Relaxed crystal structures

Ge2TeSe (Pm), relaxed in r2SCAN+rVV10:
{"group": "Pm", "cell": {"a": 4.276, "b": 4.045, "c": 5.91, "beta": 94.32}, "sites": [["Ge", "1a", 0, 0, 0], ["Ge", "1b", 0.4645, 0.5, 0.4688], ["Te", "1a", 0.9223, 0, 0.5162], ["Se", "1b", 0.3965, 0.5, 0.03]]}

MnHf8Te6 (Pmmn), relaxed in r2SCAN+rVV10:
{"group": "Pmmn", "origin": 2, "cell": {"a": 3.778, "b": 25.784, "c": 7.628}, "sites": [["Mn", "2a", 0.25, 0.25, 0.1672], ["Hf", "2a", 0.25, 0.25, 0.5464], ["Hf", "2b", 0.25, 0.75, 0.0782], ["Hf", "4e", 0.25, 0.1513, 0.9449], ["Hf", "4e", 0.25, 0.5519, 0.9419], ["Hf", "4e", 0.25, 0.682, 0.7355], ["Te", "4e", 0.25, 0.0477, 0.7784], ["Te", "4e", 0.25, 0.0938, 0.2985], ["Te", "4e", 0.25, 0.6685, 0.3517]]}

NdTe2 (P4/nmm), relaxed in r2SCAN+rVV10:
{"group": "P4/nmm", "origin": 2, "cell": {"a": 4.498, "c": 9.087}, "sites": [["Nd", "2c", 0.25, 0.25, 0.2711], ["Te", "2a", 0.75, 0.25, 0], ["Te", "2c", 0.25, 0.25, 0.6305]]}

YTe2 (P4/nmm), relaxed in r2SCAN+rVV10:
{"group": "P4/nmm", "origin": 2, "cell": {"a": 4.429, "c": 8.847}, "sites": [["Y", "2c", 0.25, 0.25, 0.271], ["Te", "2a", 0.75, 0.25, 0], ["Te", "2c", 0.25, 0.25, 0.6286]]}

TiGeTe (Immm), relaxed in r2SCAN+rVV10:
{"group": "Immm", "cell": {"a": 3.548, "b": 5.304, "c": 12.831}, "sites": [["Ti", "4i", 0, 0, 0.3762], ["Ge", "4g", 0, 0.2535, 0], ["Te", "4j", 0.5, 0, 0.2031]]}

YTe2 (Immm), relaxed in r2SCAN+rVV10:
{"group": "Immm", "cell": {"a": 4.217, "b": 5.999, "c": 14.413}, "sites": [["Y", "4i", 0, 0, 0.3614], ["Te", "4g", 0, 0.2506, 0], ["Te", "4j", 0.5, 0, 0.2097]]}

TiAsTe (Immm), relaxed in revTPSS:
{"group": "Immm", "cell": {"a": 3.541, "b": 5.248, "c": 12.75}, "sites": [["Ti", "4i", 0, 0, 0.3823], ["As", "4g", 0, 0.2461, 0], ["Te", "4j", 0.5, 0, 0.209]]}
